Relaxed crystal structures

Sc2AlSi (Amm2), relaxed in r2SCAN+rVV10:
{"group": "Amm2", "cell": {"a": 3.807, "b": 4.031, "c": 10.152}, "sites": [["Sc", "2a", 0, 0, 0], ["Sc", "2b", 0.5, 0, 0.2794], ["Al", "2a", 0, 0, 0.7163], ["Si", "2b", 0.5, 0, 0.5584]]}

Sc2CuSi (P21/m), relaxed in r2SCAN+rVV10:
{"group": "P2_1/m", "cell": {"a": 5.441, "b": 3.941, "c": 7.074, "beta": 109.22}, "sites": [["Sc", "2e", 0.1987, 0.25, 0.4152], ["Sc", "2e", 0.2097, 0.25, 0.9347], ["Cu", "2e", 0.633, 0.25, 0.78], ["Si", "2e", 0.6478, 0.25, 0.2897]]}

ThSc2Co (Pnma), relaxed in r2SCAN+rVV10:
{"group": "Pnma", "cell": {"a": 6.664, "b": 8.994, "c": 5.941}, "sites": [["Th", "4c", 0.0495, 0.25, 0.141], ["Sc", "8d", 0.1677, 0.0674, 0.668], ["Co", "4c", 0.3712, 0.25, 0.9508]]}

ThSc2Co (Cmcm), relaxed in r2SCAN+rVV10:
{"group": "Cmcm", "cell": {"a": 3.508, "b": 11.316, "c": 8.937}, "sites": [["Th", "4c", 0, 0.4202, 0.25], ["Sc", "8f", 0, 0.1438, 0.0721], ["Co", "4c", 0, 0.7486, 0.25]]}

Sc2NiGe (P21/m), relaxed in r2SCAN+rVV10:
{"group": "P2_1/m", "cell": {"a": 5.393, "b": 3.985, "c": 7.002, "beta": 110.29}, "sites": [["Sc", "2e", 0.2074, 0.25, 0.4431], ["Sc", "2e", 0.2251, 0.25, 0.9113], ["Ni", "2e", 0.6354, 0.25, 0.2887], ["Ge", "2e", 0.6682, 0.25, 0.7887]]}

Sc2NiGe (P21/m), relaxed in r2SCAN+rVV10:
{"group": "P2_1/m", "cell": {"a": 5.298, "b": 3.682, "c": 7.814, "beta": 110.66}, "sites": [["Sc", "2e", 0.2098, 0.25, 0.1626], ["Sc", "2e", 0.2294, 0.25, 0.7026], ["Ni", "2e", 0.6518, 0.25, 0.0362], ["Ge", "2e", 0.6744, 0.25, 0.5407]]}
